Relaxed surfaces of Th2Au2Cd (P4/mbm)

Miller indices refer to the conventional cell with roughly a = 8.1 Å, c = 3.9 Å. A slab's termination, or an adsorbate's site, needn't be the most stable one. Unless it was free, the lattice is the bulk crystal's, which may come from another functional.

A (201) slab (12 Au, 6 Cd and 12 Th atoms), relaxed in r2SCAN:
30
Lattice="8.0325 0 0 0 11.2827 0 0 0 22.703" pbc="T T F"
Au 5.174 4.878 7.993
Au 6.875 10.52 7.993
Th 5.286 1.759 8.266
Th 6.762 7.4 8.266
Cd 0.008 4.204 8.712
Cd 4.008 9.846 8.712
Th 1.39 0.798 9.022
Th 2.626 6.439 9.022
Au 2.905 3.376 9.14
Au 1.111 9.017 9.14
Au 6.999 2.001 10.609
Au 5.05 7.642 10.609
Th 5.437 4.569 10.957
Th 6.611 10.21 10.957
Cd 4.016 1.314 11.351
Cd 0 6.955 11.351
Th 1.421 3.7 11.746
Th 2.595 9.342 11.746
Au 1.034 0.627 12.094
Au 2.983 6.268 12.094
Au 6.921 4.893 13.563
Au 5.128 10.534 13.563
Th 6.643 1.83 13.681
Th 5.406 7.471 13.681
Cd 4.025 4.065 13.991
Cd 8.024 9.706 13.991
Th 2.746 0.869 14.437
Th 1.27 6.51 14.437
Au 1.158 3.391 14.71
Au 2.858 9.032 14.71

A (201) slab with H added as an adsorbate (12 Au, 6 Cd, 1 H and 12 Th atoms), relaxed in r2SCAN with the first 16 atoms held:
31
Lattice="8.0325 0 0 0 11.2827 0 0 0 22.703" pbc="T T F"
Au 5.174 4.878 6.743
Au 6.875 10.52 6.743
Th 5.286 1.759 7.016
Th 6.762 7.4 7.016
Cd 0.008 4.204 7.462
Cd 4.008 9.846 7.462
Th 1.39 0.798 7.772
Th 2.626 6.439 7.772
Au 2.905 3.376 7.89
Au 1.111 9.017 7.89
Au 6.999 2.001 9.359
Au 5.05 7.642 9.359
Th 5.437 4.569 9.707
Th 6.611 10.21 9.707
Cd 4.016 1.314 10.101
Cd 0 6.955 10.101
Th 1.43 3.707 10.506
Th 2.588 9.317 10.496
Au 1.058 0.645 10.827
Au 2.987 6.267 10.866
Au 6.948 4.806 12.252
Au 5.152 10.495 12.322
Th 6.651 1.789 12.443
Th 5.499 7.449 12.483
Cd 4.036 4.049 12.732
Cd 0.029 9.755 12.72
Th 2.773 0.85 13.181
Th 1.207 6.512 13.22
Au 2.867 9.009 13.428
Au 1.175 3.363 13.475
H 7.353 7.607 13.796

A (201) slab with CO added as an adsorbate (12 Au, 1 C, 6 Cd, 1 O and 12 Th atoms), relaxed in r2SCAN with the first 16 atoms held:
32
Lattice="8.0325 0 0 0 11.2827 0 0 0 22.703" pbc="T T F"
Au 5.174 4.878 6.743
Au 6.875 10.52 6.743
Th 5.286 1.759 7.016
Th 6.762 7.4 7.016
Cd 0.008 4.204 7.462
Cd 4.008 9.846 7.462
Th 1.39 0.798 7.772
Th 2.626 6.439 7.772
Au 2.905 3.376 7.89
Au 1.111 9.017 7.89
Au 6.999 2.001 9.359
Au 5.05 7.642 9.359
Th 5.437 4.569 9.707
Th 6.611 10.21 9.707
Cd 4.016 1.314 10.101
Cd 0 6.955 10.101
Th 1.418 3.713 10.514
Th 2.598 9.312 10.487
Au 1.059 0.638 10.855
Au 2.99 6.255 10.865
Au 5.112 10.5 12.244
Au 6.929 4.772 12.252
Th 6.634 1.78 12.424
Cd 4.027 4.019 12.705
Th 5.485 7.416 12.667
Cd 8.031 9.692 12.73
Th 2.815 0.879 13.193
Th 1.126 6.538 13.351
Au 2.831 9.07 13.411
Au 1.157 3.334 13.466
C 7.335 7.505 14.334
O 6.193 7.765 14.836
